Relaxed structures from a DFT study of the reaction SiH4* → SiH3* + H* on Mo(110) precovered with 8.0 O per nm²

They can include metastable forms and reference structures, such as a clean host or a free molecule. Learned potentials proposed many of the starting structures, and made any amorphous part.

A slab (Mo64O9), relaxed in rev-vdW-DF2 with the first 32 atoms held:
73
Lattice="10.9074 0 0 -3.6358 10.2836 0 0 0 22.5" pbc="T T F"
Mo 0 0 6
Mo 2.727 0 6
Mo 5.454 0 6
Mo 8.181 0 6
Mo -0.909 2.571 6
Mo 1.818 2.571 6
Mo 4.545 2.571 6
Mo 7.272 2.571 6
Mo -1.818 5.142 6
Mo 0.909 5.142 6
Mo 3.636 5.142 6
Mo 6.363 5.142 6
Mo -2.727 7.713 6
Mo 0 7.713 6
Mo 2.727 7.713 6
Mo 5.454 7.713 6
Mo 0.909 1.285 8.226
Mo 3.636 1.285 8.226
Mo 6.363 1.285 8.226
Mo 9.089 1.285 8.226
Mo 0 3.856 8.226
Mo 2.727 3.856 8.226
Mo 5.454 3.856 8.226
Mo 8.181 3.856 8.226
Mo -0.909 6.427 8.226
Mo 1.818 6.427 8.226
Mo 4.545 6.427 8.226
Mo 7.272 6.427 8.226
Mo -1.818 8.998 8.226
Mo 0.909 8.998 8.226
Mo 3.636 8.998 8.226
Mo 6.363 8.998 8.226
Mo 2.706 0.002 10.425
Mo 5.435 0.005 10.444
Mo 10.884 0.017 10.44
Mo 9.078 5.158 10.444
Mo 8.172 7.732 10.425
Mo 8.175 0.008 10.466
Mo 1.795 2.577 10.515
Mo 4.523 2.584 10.491
Mo 7.265 2.576 10.499
Mo 9.989 2.573 10.466
Mo 0.885 5.149 10.459
Mo 3.592 5.173 10.472
Mo 6.343 5.158 10.491
Mo 0.005 7.709 10.482
Mo 2.712 7.733 10.459
Mo 5.44 7.732 10.515
Mo -1.029 6.481 12.574
Mo -1.866 9.033 12.564
Mo 0.818 9.094 12.574
Mo 0.965 1.265 12.703
Mo 3.685 1.337 12.688
Mo 6.361 1.343 12.679
Mo 8.125 3.838 12.679
Mo -0.204 3.93 12.702
Mo 2.644 3.946 12.686
Mo 5.274 3.984 12.741
Mo 7.24 6.364 12.688
Mo 4.432 6.475 12.686
Mo 6.4 8.952 12.703
Mo 3.498 9.166 12.702
Mo 9.139 1.251 12.751
Mo 1.749 6.475 12.771
O 2.336 2.297 13.832
O 5.885 7.316 13.832
O -0.369 2.237 13.867
O 7.754 2.23 13.872
O 5.029 2.288 13.88
O 6.791 4.78 13.879
O 1.246 4.878 13.867
O 3.087 7.483 13.867
O 5.039 9.886 13.867
